Relaxed point defects in Sb4Te3Se3 (Cm)

Each is one defect in a periodic cell, named by the atoms that it adds and removes. Nearby atoms may have rearranged, and its site needn't be the most stable one. Unless it was free, the lattice is the bulk crystal's, which may come from another functional.

One Se vacancy (Sb20Se14Te15, charge +2), loosely relaxed in r2SCAN+rVV10:
49
Lattice="-0.8599 -8.3177 7.1476 -10.1212 6.2383 0.0148 -9.2613 -6.2383 -7.1328" pbc="T T T"
Se -17.786 -2.157 -5.77
Te -11.364 -6.216 -5.002
Te -11.367 -2.082 -4.998
Sb -16.003 -4.152 -4.393
Sb -16.095 0.042 -4.119
Sb -9.953 -8.337 -3.662
Sb -9.745 -4.141 -3.57
Sb -9.836 -0.037 -3.584
Te -14.427 -6.208 -2.936
Te -14.44 -2.086 -2.902
Te -14.417 2.067 -2.924
Se -7.879 -6.212 -2.223
Se -8.013 -2.089 -2.132
Se -17.998 -4.28 -2.036
Te -11.761 -4.163 -1.351
Te -11.778 -0.021 -1.382
Te -11.753 4.156 -1.374
Te -11.781 -8.317 -1.339
Sb -16.555 -6.075 -0.737
Sb -6.361 -0.084 -0.693
Sb -6.323 -8.29 -0.634
Sb -6.373 -4.112 -0.648
Sb -10.106 -10.421 0.031
Sb -20.2 -8.322 0.015
Sb -10.115 -2.08 -0.001
Sb -10.136 -6.241 0.054
Sb -10.125 2.092 0.056
Se -4.937 -6.237 0.618
Se -15.115 -4.128 0.633
Se -5.015 2.05 0.561
Se -4.955 -2.062 0.654
Se -8.507 -12.46 1.424
Se -8.448 -8.322 1.408
Se -8.423 -4.18 1.371
Se -8.451 -0.021 1.404
Te -12.228 -6.255 2.147
Te -2.178 -4.181 2.11
Te -12.234 -2.081 2.159
Sb -6.769 -10.37 2.815
Sb -6.677 -6.239 2.757
Sb -6.749 -2.054 2.813
Sb -10.635 -4.091 3.586
Sb -10.642 -0.06 3.556
Te -5.132 -8.345 4.207
Te -5.141 -4.181 4.19
Se -8.942 -2.052 4.953
Se -8.776 -6.143 5.052
Te -2.493 -6.251 5.779
Sb -7.341 -4.347 6.34

One Se vacancy (Sb20Se14Te15, charge -1, atomic moments summing to 0.5 μB), loosely relaxed in r2SCAN+rVV10:
49
Lattice="-0.8599 -8.3177 7.1476 -10.1212 6.2383 0.0148 -9.2613 -6.2383 -7.1328" pbc="T T T"
Se -17.787 -2.122 -5.736
Te -11.413 -6.223 -4.961
Te -11.336 -2.056 -4.987
Sb -15.882 0.097 -4.48
Sb -16.026 -4.139 -4.347
Sb -9.737 -8.362 -3.561
Sb -9.794 -4.144 -3.594
Sb -9.701 0.041 -3.534
Te -14.409 -2.076 -2.977
Te -14.414 2.063 -2.956
Te -14.448 -6.254 -2.886
Se -7.956 -6.193 -2.13
Se -18.174 -4.163 -2.146
Se -8.03 -2.084 -2.14
Te -11.745 -4.182 -1.359
Te -11.777 -0.013 -1.368
Te -11.745 -8.313 -1.327
Te -11.802 4.139 -1.341
Sb -6.374 -8.353 -0.752
Sb -6.415 -4.185 -0.741
Sb -6.402 0.01 -0.701
Sb -16.471 -6.551 -0.542
Sb -10.117 -10.391 0.009
Sb -10.003 -6.231 -0.03
Sb -10.125 -2.07 0.001
Sb -0.058 -0.033 0.045
Sb -10.099 2.089 -0.004
Se -5.001 -6.245 0.622
Se -15.145 -4.186 0.609
Se -5.016 -2.043 0.636
Se -5.035 2.102 0.601
Se -8.479 -12.517 1.397
Se -8.459 -8.337 1.397
Se -8.493 -4.174 1.425
Se -8.484 -0.012 1.401
Te -12.182 -6.255 2.14
Te -2.078 -4.171 2.189
Te -12.241 -2.09 2.16
Sb -6.728 -10.382 2.752
Sb -6.752 -6.22 2.783
Sb -6.743 -2.039 2.801
Sb -10.653 -4.19 3.552
Sb -10.641 -0.015 3.594
Te -5.159 -8.318 4.199
Te -5.2 -4.148 4.249
Se -8.915 -6.205 4.991
Se -8.865 -2.06 5.067
Te -2.519 -6.243 5.778
Sb -7.209 -4.009 6.457

One Te vacancy (Sb20Se15Te14, charge +2), relaxed in r2SCAN+rVV10:
49
Lattice="-0.8599 -8.3177 7.1476 -10.1212 6.2383 0.0148 -9.2613 -6.2383 -7.1328" pbc="T T T"
Sb -9.273 -6.244 -7.117
Se -17.716 -2.098 -5.729
Te -11.415 -6.259 -5.017
Te -11.429 -2.1 -4.981
Sb -15.997 -4.166 -4.369
Sb -16.029 0.008 -4.307
Sb -9.836 -8.283 -3.596
Sb -9.816 -4.204 -3.629
Sb -9.868 -0.032 -3.63
Te -14.425 2.087 -2.954
Te -14.411 -6.242 -2.906
Te -14.422 -2.058 -2.872
Se -8.008 -6.212 -2.154
Se -18.262 -4.283 -2.194
Se -8.229 -2.099 -2.024
Te -11.792 -8.312 -1.352
Te -11.765 -4.151 -1.36
Te -11.768 0.002 -1.354
Te -11.752 4.133 -1.354
Sb -6.456 -4.234 -0.755
Sb -6.343 -8.268 -0.672
Sb -16.498 -6.329 -0.681
Sb -6.219 0.004 -0.599
Sb -10.068 -2.111 -0.102
Sb -10.112 -6.253 0.006
Sb -10.122 2.08 0.043
Sb -10.179 -10.4 0.058
Se -15.098 -8.333 0.642
Se -5.007 -6.266 0.604
Se -4.995 -2.031 0.609
Se -15.103 -4.084 0.678
Se -4.916 2.038 0.665
Se -8.492 -12.492 1.414
Se -8.509 -8.348 1.401
Se -8.436 -4.201 1.355
Se -8.377 0.062 1.451
Te -12.227 -6.221 2.155
Te -2.055 -4.188 2.189
Sb -6.707 -10.371 2.734
Sb -6.779 -6.203 2.783
Sb -6.744 -2.043 2.811
Sb -10.564 -4.282 3.631
Sb -10.458 0.13 3.708
Te -5.141 -8.307 4.169
Te -5.158 -4.158 4.177
Se -9.041 -6.041 4.859
Se -8.769 -2.076 5.087
Te -2.499 -6.248 5.766
Sb -7.235 -4.082 6.456

One Te vacancy (Sb20Se15Te14, charge -2), relaxed in r2SCAN+rVV10:
49
Lattice="-0.8599 -8.3177 7.1476 -10.1212 6.2383 0.0148 -9.2613 -6.2383 -7.1328" pbc="T T T"
Se -17.69 -2.188 -5.692
Te -11.33 -2.164 -5.004
Te -11.283 -6.31 -4.936
Sb -15.991 -4.204 -4.319
Sb -16.057 -0.064 -4.326
Sb -9.679 -8.408 -3.493
Sb -9.644 -4.266 -3.517
Te -14.352 -6.311 -2.913
Te -14.357 -2.092 -2.912
Te -14.543 2.092 -2.815
Se -7.901 -2.11 -2.264
Se -8.073 -6.244 -2.1
Se -18.012 -4.149 -2.061
Te -11.797 -4.182 -1.392
Te -11.904 0.046 -1.398
Te -11.627 4.158 -1.414
Te -11.703 -8.392 -1.327
Sb -16.47 -6.39 -0.654
Sb -6.39 -4.113 -0.69
Sb -6.394 0.082 -0.734
Sb -16.39 -2.185 -0.625
Sb -10.276 -2.09 -0.073
Sb -10.031 -10.452 0.027
Sb -10.192 2.081 -0.039
Sb -10.117 6.125 0.002
Sb -10.268 -6.221 0.162
Se -4.952 -6.208 0.642
Se -4.94 2.023 0.642
Se -14.947 -4.04 0.69
Se -4.957 -2.158 0.683
Se -15.09 -8.341 0.764
Se -8.416 -12.518 1.435
Se -8.519 -8.338 1.428
Se -8.306 -0.009 1.418
Se -9.154 -3.968 1.919
Te -12.363 -6.259 2.177
Te -1.99 -4.34 2.225
Sb -11.488 -2.788 2.424
Sb -6.832 -10.38 2.787
Sb -6.692 -6.196 2.816
Sb -6.707 -2.046 2.785
Sb -10.813 -8.291 3.465
Sb -10.435 -0.21 3.556
Te -5.165 -8.25 4.116
Te -5.096 -4.187 4.247
Se -8.715 -6.256 5.073
Se -8.697 -2.048 5.141
Te -2.372 -6.35 5.7
Sb -7.243 -4.264 6.428

One Te vacancy (Sb20Se15Te14, charge -1, atomic moments summing to 0.5 μB), loosely relaxed in r2SCAN+rVV10:
49
Lattice="-0.8599 -8.3177 7.1476 -10.1212 6.2383 0.0148 -9.2613 -6.2383 -7.1328" pbc="T T T"
Se -17.72 -2.08 -5.724
Te -11.336 -6.236 -4.99
Te -11.361 -2.07 -4.951
Sb -16.038 -4.146 -4.35
Sb -15.986 -0.001 -4.335
Sb -9.754 -8.32 -3.596
Sb -9.715 -4.159 -3.52
Sb -9.81 -0.038 -3.499
Te -14.394 -6.213 -2.927
Te -14.397 -2.055 -2.877
Te -14.422 2.12 -2.918
Se -8.047 -6.211 -2.153
Se -18.154 -4.188 -2.125
Se -8.085 -2.1 -2.127
Te -11.717 4.192 -1.472
Te -11.773 -8.321 -1.362
Te -11.756 -4.138 -1.281
Te -11.778 -0.035 -1.255
Sb -6.42 -8.402 -0.719
Sb -16.523 -6.265 -0.695
Sb -6.363 -4.171 -0.712
Sb -6.402 0.072 -0.725
Sb -10.131 -10.421 0.012
Sb -10.124 -6.286 -0.002
Sb -10.132 2.084 -0.027
Sb -10.271 -2.236 0.368
Se -5.035 -6.256 0.646
Se -4.969 -2.101 0.612
Se -4.992 2.084 0.616
Se -15.102 -8.275 0.666
Se -15.131 -4.11 0.674
Se -8.467 -12.49 1.41
Se -8.5 -8.35 1.426
Se -8.455 -4.174 1.391
Se -8.405 0.078 1.453
Te -12.193 -6.199 2.172
Te -2.062 -4.191 2.161
Sb -6.864 -10.398 2.812
Sb -6.764 -6.254 2.784
Sb -6.672 -2.031 2.784
Sb -10.649 -3.973 3.248
Sb -10.636 -0.072 3.501
Te -5.189 -8.303 4.174
Te -5.147 -4.171 4.21
Se -8.841 -6.196 5.038
Se -8.811 -2.05 5.012
Te -2.477 -6.268 5.707
Sb -7.278 -4.167 6.402
Sb -10.992 -2.117 7.101

One Te vacancy (Sb20Se15Te14, charge -3, atomic moments summing to 0.5 μB), relaxed in r2SCAN+rVV10:
49
Lattice="-0.8599 -8.3177 7.1476 -10.1212 6.2383 0.0148 -9.2613 -6.2383 -7.1328" pbc="T T T"
Se -17.701 -2.147 -5.712
Te -11.279 -6.271 -4.901
Te -11.302 -2.134 -4.936
Sb -15.976 -4.209 -4.322
Sb -15.955 -0.001 -4.303
Sb -9.699 -8.38 -3.521
Sb -9.664 -4.198 -3.476
Te -14.389 -6.3 -2.909
Te -14.37 -2.134 -2.896
Te -14.357 2.033 -2.916
Se -7.98 -6.264 -2.123
Se -18.052 -4.186 -2.061
Se -7.95 -2.114 -2.111
Te -11.59 4.154 -1.422
Te -11.701 -8.376 -1.315
Te -11.755 -4.202 -1.304
Te -11.772 -0.011 -1.326
Sb -6.351 -8.439 -0.663
Sb -16.532 -6.4 -0.724
Sb -6.423 0.015 -0.725
Sb -6.452 -4.182 -0.65
Sb -10.042 -10.458 0.049
Sb -10.072 2.122 -0.047
Sb -10.115 6.132 -0.011
Sb -10.14 -6.258 0.151
Sb -10.236 -2.124 0.156
Se -15.068 -8.369 0.664
Se -4.973 -6.27 0.665
Se -15.049 -4.144 0.69
Se -4.994 -2.144 0.681
Se -4.964 2.022 0.664
Se -8.41 -4.222 1.438
Se -8.418 -0.053 1.407
Se -8.4 -12.518 1.476
Se -8.442 -8.368 1.45
Te -12.138 -6.187 2.233
Te -2.048 -4.198 2.167
Sb -12.366 -2.212 2.215
Sb -6.704 -6.257 2.805
Sb -6.746 -2.108 2.756
Sb -6.7 -10.429 2.853
Sb -10.788 -0.166 3.484
Sb -10.698 -8.264 3.562
Te -5.062 -8.347 4.239
Te -5.123 -4.196 4.221
Se -8.781 -6.254 5.048
Se -8.783 -2.115 5.088
Te -2.48 -6.282 5.826
Sb -7.25 -4.197 6.423

One Sb vacancy (Sb19Se15Te15, charge -3), relaxed in r2SCAN+rVV10:
49
Lattice="-0.8599 -8.3177 7.1476 -10.1212 6.2383 0.0148 -9.2613 -6.2383 -7.1328" pbc="T T T"
Se -17.726 -2.084 -5.715
Te -11.382 -6.234 -5.002
Te -11.339 -2.057 -4.947
Sb -15.949 -4.147 -4.469
Sb -16.032 0.041 -4.327
Sb -9.785 -8.294 -3.599
Sb -9.678 -4.084 -3.517
Sb -9.707 -0.02 -3.526
Te -14.394 -6.249 -2.99
Te -14.443 -2.049 -2.907
Te -14.427 2.107 -2.908
Se -8.059 -6.256 -2.164
Se -8.078 -2.074 -2.189
Se -18.159 -4.142 -2.129
Te -11.789 -8.314 -1.357
Te -11.775 4.152 -1.356
Te -11.76 -4.151 -1.348
Te -11.757 0.01 -1.343
Sb -6.413 -8.336 -0.726
Sb -16.538 -6.247 -0.749
Sb -6.362 -4.105 -0.627
Sb -10.139 -10.427 -0.015
Sb -10.117 -6.239 0.015
Sb -10.113 -2.085 0.046
Sb -10.072 2.061 0.021
Se -15.138 -8.285 0.636
Se -5.053 -6.248 0.613
Se -15.139 -4.168 0.591
Se -5.021 -2.21 0.638
Se -4.993 2.157 0.618
Se -8.492 -12.496 1.371
Se -8.48 -8.323 1.42
Se -8.497 -4.168 1.41
Se -8.484 0.01 1.443
Te -12.202 -6.232 2.181
Te -2.062 -4.192 2.172
Te -12.187 -2.061 2.158
Sb -6.692 -2.089 2.703
Sb -6.757 -10.319 2.853
Sb -6.747 -6.306 2.867
Sb -10.487 -0.016 3.524
Sb -10.567 -4.211 3.639
Te -5.292 -8.347 4.259
Te -5.153 -4.201 4.251
Se -8.943 -6.204 5.012
Se -8.896 -2.059 5.013
Te -2.509 -6.243 5.773
Sb -7.2 -4.243 6.482
Sb -0.87 -8.297 7.134

One interstitial Se atom (Sb20Se16Te15, charge -2), relaxed in r2SCAN+rVV10:
51
Lattice="-0.8599 -8.3177 7.1476 -10.1212 6.2383 0.0148 -9.2613 -6.2383 -7.1328" pbc="T T T"
Se -17.685 -1.998 -5.694
Te -11.725 -6.647 -5.522
Te -11.319 -1.682 -5.115
Sb -15.951 -4.11 -4.359
Sb -16.008 0.02 -4.249
Sb -11.928 -4.249 -3.764
Sb -9.885 -7.869 -3.655
Se -9.598 -5.057 -3.006
Te -14.433 -6.262 -2.943
Te -14.351 -2.024 -2.924
Te -14.344 2.047 -2.827
Se -17.978 -4.048 -2.025
Se -7.973 -2.088 -1.991
Se -7.486 -6.62 -1.926
Te -11.767 -8.205 -1.397
Te -11.641 4.137 -1.399
Te -11.634 0.037 -1.305
Te -12.187 -3.86 -0.775
Sb -6.46 -0.193 -0.772
Sb -16.59 -6.209 -0.571
Sb -6.3 -4.329 -0.647
Sb -16.298 -2.2 -0.539
Sb -10.229 -5.94 -0.321
Sb -9.969 -10.275 0.048
Sb -20.229 -8.276 0.004
Sb -10.056 -1.992 0.145
Sb -10.036 2.11 0.092
Se -15.12 -8.302 0.639
Se -5.048 -2.223 0.62
Se -4.943 2.182 0.667
Se -4.805 -6.21 0.756
Se -15.046 -4.465 0.981
Se -8.461 -12.411 1.389
Se -8.306 -8.303 1.443
Se -8.393 -4.203 1.432
Se -8.427 0.002 1.477
Te -11.976 -6.258 2.2
Te -1.963 -4.102 2.222
Te -12.111 -1.98 2.345
Sb -6.744 -2.123 2.801
Sb -6.706 -10.451 2.884
Sb -6.658 -6.237 2.856
Sb -10.396 -8.266 3.633
Sb -10.476 -4.173 3.586
Sb -10.542 0.091 3.707
Te -5.105 -8.35 4.285
Te -5.088 -4.123 4.27
Se -8.767 -6.251 5.023
Se -8.837 -2.037 5.05
Te -2.45 -6.117 5.838
Sb -7.166 -4.091 6.536

One interstitial Se atom (Sb20Se16Te15, charge -1, atomic moments summing to 0.7 μB), relaxed in r2SCAN+rVV10:
51
Lattice="-0.8599 -8.3177 7.1476 -10.1212 6.2383 0.0148 -9.2613 -6.2383 -7.1328" pbc="T T T"
Se -17.678 -2.003 -5.694
Te -11.731 -6.623 -5.52
Te -11.334 -1.696 -5.11
Sb -15.962 -4.103 -4.349
Sb -16 0.021 -4.272
Sb -11.916 -4.246 -3.767
Sb -9.88 -7.852 -3.641
Se -9.588 -5.051 -2.976
Te -14.436 -6.261 -2.944
Te -14.364 -2.031 -2.915
Te -14.339 2.047 -2.837
Se -17.998 -4.051 -2.025
Se -7.96 -2.081 -1.992
Se -7.491 -6.61 -1.92
Te -11.753 -8.218 -1.386
Te -11.648 4.152 -1.398
Te -11.642 0.039 -1.301
Te -12.197 -3.922 -0.765
Sb -6.45 -0.166 -0.764
Sb -6.284 -4.331 -0.655
Sb -16.581 -6.204 -0.58
Sb -16.309 -2.195 -0.532
Sb -10.214 -5.982 -0.252
Sb -9.974 -10.293 0.041
Sb -20.202 -8.265 -0.001
Sb -10.047 -1.997 0.138
Sb -10.049 2.115 0.087
Se -15.117 -8.289 0.63
Se -5.023 -2.201 0.614
Se -4.806 -6.218 0.746
Se -4.947 2.193 0.681
Se -15.029 -4.441 0.984
Se -8.447 -12.424 1.388
Se -8.397 -4.192 1.422
Se -8.314 -8.31 1.454
Se -8.438 -0.012 1.454
Te -11.996 -6.265 2.216
Te -1.982 -4.093 2.222
Te -12.123 -1.999 2.318
Sb -6.668 -6.237 2.845
Sb -6.719 -2.117 2.8
Sb -6.705 -10.449 2.904
Sb -10.402 -8.274 3.648
Sb -10.472 -4.169 3.586
Sb -10.546 0.098 3.681
Te -5.105 -8.35 4.263
Te -5.087 -4.129 4.263
Se -8.785 -6.238 5.022
Se -8.844 -2.027 5.043
Te -2.449 -6.131 5.824
Sb -7.167 -4.096 6.529

One interstitial Te atom (Sb20Se15Te16, charge -2), relaxed in r2SCAN+rVV10:
51
Lattice="-0.8599 -8.3177 7.1476 -10.1212 6.2383 0.0148 -9.2613 -6.2383 -7.1328" pbc="T T T"
Se -17.697 -1.993 -5.691
Te -11.741 -6.659 -5.515
Te -11.341 -1.637 -5.144
Sb -15.971 -4.108 -4.358
Sb -15.996 0.005 -4.246
Sb -12.013 -4.203 -3.835
Sb -9.881 -7.894 -3.665
Te -14.431 -6.273 -2.977
Te -9.441 -4.942 -3.048
Te -14.355 -2.027 -2.915
Te -14.344 2.037 -2.809
Se -17.964 -4.064 -2.024
Se -7.948 -2.03 -1.961
Se -7.434 -6.695 -1.895
Te -11.775 -8.2 -1.408
Te -11.655 4.138 -1.403
Te -11.635 0.029 -1.315
Te -12.21 -3.874 -0.793
Sb -6.449 -0.16 -0.757
Sb -16.588 -6.197 -0.597
Sb -6.294 -4.35 -0.633
Sb -16.241 -2.231 -0.482
Sb -10.238 -5.945 -0.294
Sb -9.984 -10.265 0.03
Sb -10.072 -2.004 0.147
Sb -10.053 2.101 0.097
Se -15.128 -8.303 0.639
Se -5.05 -2.245 0.621
Se -4.941 2.217 0.674
Se -4.796 -6.222 0.766
Se -15.02 -4.498 1.022
Se -8.43 -12.392 1.324
Se -8.411 -4.218 1.431
Se -8.288 -8.316 1.456
Se -8.442 0.003 1.478
Te -12.001 -6.257 2.23
Te -1.989 -4.129 2.211
Te -12.122 -1.985 2.348
Sb -6.747 -2.126 2.795
Sb -6.698 -10.462 2.898
Sb -6.677 -6.245 2.871
Sb -10.393 -8.264 3.633
Sb -10.493 -4.171 3.584
Sb -10.543 0.089 3.706
Te -5.104 -8.345 4.291
Te -5.096 -4.118 4.274
Se -8.764 -6.259 5.026
Se -8.84 -2.027 5.049
Te -2.459 -6.108 5.836
Sb -7.167 -4.076 6.537
Sb -0.86 -8.282 7.116

One interstitial Te atom (Sb20Se15Te16, charge -1, atomic moments summing to 0.6 μB), relaxed in r2SCAN+rVV10:
51
Lattice="-0.8599 -8.3177 7.1476 -10.1212 6.2383 0.0148 -9.2613 -6.2383 -7.1328" pbc="T T T"
Se -17.693 -2.007 -5.696
Sb -16.048 -4.108 -4.335
Sb -15.964 0.02 -4.279
Sb -12.138 -4.195 -4.239
Sb -9.844 -7.709 -3.609
Sb -9.562 0.007 -3.433
Te -9.537 -4.699 -3.333
Te -14.398 -6.244 -2.967
Te -14.377 -2.06 -2.874
Te -14.314 2.023 -2.815
Se -17.984 -4.036 -2.024
Se -7.906 -2.074 -1.995
Se -7.619 -6.54 -1.834
Te -11.69 -8.181 -1.37
Te -11.648 4.122 -1.394
Te -11.666 -0.033 -1.279
Te -11.861 -4.134 -0.91
Sb -6.452 -0.163 -0.74
Sb -16.534 -6.126 -0.576
Sb -6.312 -4.327 -0.602
Sb -16.339 -2.155 -0.546
Sb -10.025 -10.286 0.01
Sb -10.063 -2.096 0.12
Sb -10.061 2.069 0.125
Sb -10.036 -6.221 0.172
Se -5.078 -2.208 0.636
Se -15.16 -8.293 0.661
Se -4.997 2.198 0.671
Se -4.81 -6.213 0.779
Se -14.955 -4.409 0.896
Se -8.348 -12.419 1.354
Se -8.36 -8.342 1.506
Se -8.372 -4.226 1.479
Se -8.421 -0.002 1.479
Te -2.537 -0.527 1.571
Te -12.261 -9.854 1.924
Te -1.976 -4.08 2.245
Te -12.046 -6.262 2.311
Te -12.137 -2.047 2.294
Sb -6.613 -10.451 2.889
Sb -6.619 -6.235 2.906
Sb -6.717 -2.079 2.853
Sb -10.475 -4.146 3.639
Sb -10.601 0.084 3.646
Te -5.054 -8.35 4.307
Te -5.081 -4.109 4.299
Se -8.795 -6.266 5.042
Se -8.878 -2.044 5.062
Te -2.483 -6.144 5.81
Sb -7.241 -4.066 6.52
Sb -10.987 -2.06 7.114

One interstitial Sb atom (Sb21Se15Te15, charge +5), relaxed in r2SCAN+rVV10:
51
Lattice="-0.8599 -8.3177 7.1476 -10.1212 6.2383 0.0148 -9.2613 -6.2383 -7.1328" pbc="T T T"
Sb -9.147 -6.15 -7.009
Se -17.657 -2.101 -5.674
Te -11.365 -6.209 -4.985
Te -11.401 -2.043 -5.023
Sb -16.035 -0.043 -4.356
Sb -15.923 -4.174 -4.335
Sb -9.879 -4.117 -3.586
Sb -9.739 -8.212 -3.538
Te -14.561 2.177 -3.025
Te -14.37 -6.257 -2.896
Te -14.425 -2.098 -2.926
Se -8.14 -6.247 -2.192
Se -18.08 -4.157 -2.092
Se -8.026 -1.978 -2.145
Te -11.827 -8.316 -1.394
Te -11.822 -4.127 -1.362
Te -11.616 0.004 -1.347
Te -11.67 4.196 -1.3
Sb -6.468 -8.446 -0.817
Sb -6.777 -4.112 -0.846
Sb -6.428 0.055 -0.794
Sb -16.468 -6.234 -0.656
Sb -3.392 -4.184 -0.204
Sb -10.248 -6.243 -0.059
Sb -10.156 -10.396 -0.027
Sb -10.088 -2.108 0.08
Sb -9.86 2.055 0.115
Se -5.075 -6.222 0.611
Se -15.149 -4.125 0.612
Se -5.16 -2.181 0.577
Se -4.953 2.105 0.623
Se -15.062 -8.334 0.695
Se -8.488 -12.462 1.399
Se -8.489 -8.241 1.357
Se -8.511 -4.167 1.416
Se -8.465 -0.088 1.384
Te -12.292 -6.233 2.148
Te -12.202 -2.09 2.184
Te -1.953 -4.242 2.312
Sb -6.841 -10.233 2.702
Sb -6.707 -6.172 2.861
Sb -6.744 -2.09 2.948
Sb -10.623 -8.29 3.419
Sb -10.677 -4.222 3.508
Sb -10.495 -0.2 3.695
Te -5.16 -8.307 4.184
Te -5.098 -4.155 4.26
Se -8.83 -6.265 5.037
Se -8.872 -2.105 5.029
Te -2.452 -6.297 5.798
Sb -7.14 -4.164 6.532

One interstitial Sb atom (Sb21Se15Te15, charge +3), relaxed in r2SCAN+rVV10:
51
Lattice="-0.8599 -8.3177 7.1476 -10.1212 6.2383 0.0148 -9.2613 -6.2383 -7.1328" pbc="T T T"
Sb -9.142 -6.162 -7.006
Se -17.649 -2.109 -5.688
Te -11.368 -6.235 -4.964
Te -11.382 -2.044 -5.009
Sb -16.005 -0.055 -4.391
Sb -15.908 -4.163 -4.325
Sb -9.865 -4.129 -3.59
Sb -9.732 -8.207 -3.497
Te -14.51 2.115 -3.034
Te -14.364 -6.268 -2.899
Te -14.377 -2.082 -2.934
Se -8.076 -6.22 -2.172
Se -8.032 -2.021 -2.167
Se -18.087 -4.168 -2.102
Te -11.762 -8.307 -1.358
Te -11.631 -0.012 -1.388
Te -11.794 -4.127 -1.348
Te -11.689 4.252 -1.304
Sb -6.737 -4.131 -0.848
Sb -16.555 -2.214 -0.791
Sb -6.429 0.071 -0.775
Sb -16.486 -6.253 -0.669
Sb -3.386 -4.132 -0.193
Sb -10.097 -10.389 0.002
Sb -10.169 -6.212 -0.01
Sb -10.071 -2.103 0.061
Sb -9.865 2.049 0.103
Se -5.032 -6.288 0.561
Se -15.127 -4.14 0.617
Se -5.111 -2.066 0.646
Se -4.944 2.09 0.612
Se -15.082 -8.349 0.651
Se -8.449 -8.298 1.345
Se -8.454 -12.471 1.406
Se -8.505 -4.165 1.411
Se -8.427 -0.028 1.407
Te -12.261 -6.249 2.144
Te -12.18 -2.09 2.193
Te -1.917 -4.199 2.329
Sb -6.794 -10.266 2.729
Sb -6.684 -6.174 2.801
Sb -6.734 -2.079 2.913
Sb -10.596 -8.305 3.449
Sb -10.676 -4.231 3.537
Sb -10.481 -0.183 3.693
Te -5.151 -8.293 4.174
Te -5.1 -4.166 4.228
Se -8.819 -6.242 5.011
Se -8.884 -2.092 5.056
Te -2.423 -6.281 5.798
Sb -7.16 -4.201 6.478

One interstitial Sb atom (Sb21Se15Te15, charge +4, atomic moments summing to 0.7 μB), relaxed in r2SCAN+rVV10:
51
Lattice="-0.8599 -8.3177 7.1476 -10.1212 6.2383 0.0148 -9.2613 -6.2383 -7.1328" pbc="T T T"
Sb -9.154 -6.159 -7.012
Se -17.666 -2.101 -5.681
Te -11.374 -6.226 -4.981
Te -11.401 -2.04 -5.016
Sb -16.034 -0.041 -4.371
Sb -15.923 -4.163 -4.332
Sb -9.885 -4.126 -3.594
Sb -9.737 -8.204 -3.516
Te -14.546 2.145 -3.027
Te -14.373 -6.26 -2.907
Te -14.411 -2.082 -2.928
Se -8.122 -6.237 -2.185
Se -8.038 -1.994 -2.155
Se -18.092 -4.161 -2.095
Te -11.804 -8.308 -1.379
Te -11.816 -4.123 -1.359
Te -11.628 -0.012 -1.367
Te -11.683 4.216 -1.297
Sb -6.466 -8.447 -0.816
Sb -6.765 -4.106 -0.838
Sb -6.446 0.062 -0.788
Sb -16.484 -6.244 -0.665
Sb -3.397 -4.18 -0.195
Sb -10.142 -10.39 -0.014
Sb -10.221 -6.229 -0.039
Sb -10.086 -2.104 0.076
Sb -9.876 2.056 0.112
Se -5.057 -6.26 0.589
Se -15.15 -4.132 0.612
Se -5.154 -2.138 0.606
Se -4.954 2.099 0.62
Se -15.078 -8.34 0.677
Se -8.482 -12.463 1.398
Se -8.482 -8.271 1.352
Se -8.522 -4.168 1.419
Se -8.454 -0.062 1.401
Te -12.282 -6.238 2.143
Te -12.199 -2.092 2.191
Te -1.941 -4.217 2.322
Sb -6.829 -10.248 2.714
Sb -6.704 -6.175 2.835
Sb -6.755 -2.087 2.934
Sb -10.616 -8.292 3.429
Sb -10.687 -4.226 3.525
Sb -10.501 -0.191 3.692
Te -5.164 -8.302 4.184
Te -5.11 -4.167 4.248
Se -8.832 -6.255 5.026
Se -8.888 -2.098 5.042
Te -2.445 -6.289 5.8
Sb -7.151 -4.178 6.512

One interstitial Sb atom (Sb21Se15Te15, charge +2, atomic moments summing to 0.5 μB), loosely relaxed in r2SCAN+rVV10:
51
Lattice="-0.8599 -8.3177 7.1476 -10.1212 6.2383 0.0148 -9.2613 -6.2383 -7.1328" pbc="T T T"
Sb -9.158 -6.175 -7.024
Se -17.669 -2.126 -5.692
Te -11.363 -6.233 -4.956
Te -11.362 -2.052 -5.026
Sb -16.008 -0.046 -4.399
Sb -15.903 -4.163 -4.328
Sb -9.858 -4.129 -3.594
Sb -9.704 -8.215 -3.482
Te -14.366 -2.078 -2.968
Te -14.522 2.092 -3.027
Te -14.363 -6.268 -2.889
Se -8.02 -2.032 -2.16
Se -8.06 -6.216 -2.149
Se -18.06 -4.168 -2.12
Te -11.771 -8.291 -1.353
Te -11.8 -4.125 -1.359
Te -11.652 -0.014 -1.411
Te -11.735 4.262 -1.308
Sb -6.718 -4.132 -0.848
Sb -16.534 -2.22 -0.782
Sb -6.407 0.066 -0.76
Sb -16.484 -6.267 -0.681
Sb -3.374 -4.155 -0.138
Sb -10.095 -10.385 -0.015
Sb -10.164 -6.208 -0.002
Sb -10.093 -2.087 0.042
Sb -9.893 2.062 0.09
Se -15.074 -8.366 0.645
Se -5.019 -6.296 0.572
Se -15.104 -4.151 0.625
Se -4.918 2.089 0.602
Se -5.12 -2.032 0.671
Se -8.449 -8.314 1.315
Se -8.475 -12.467 1.404
Se -8.508 -4.166 1.423
Se -8.438 -0.011 1.392
Te -12.258 -6.236 2.162
Te -12.185 -2.079 2.17
Te -1.915 -4.185 2.379
Sb -6.782 -10.296 2.729
Sb -6.693 -6.182 2.798
Sb -6.753 -2.063 2.896
Sb -10.585 -8.301 3.443
Sb -10.676 -4.217 3.562
Sb -10.493 -0.162 3.681
Te -5.151 -8.305 4.178
Te -5.111 -4.163 4.218
Se -8.862 -6.238 5.006
Se -8.854 -2.096 5.101
Te -2.432 -6.285 5.793
Sb -7.169 -4.196 6.465
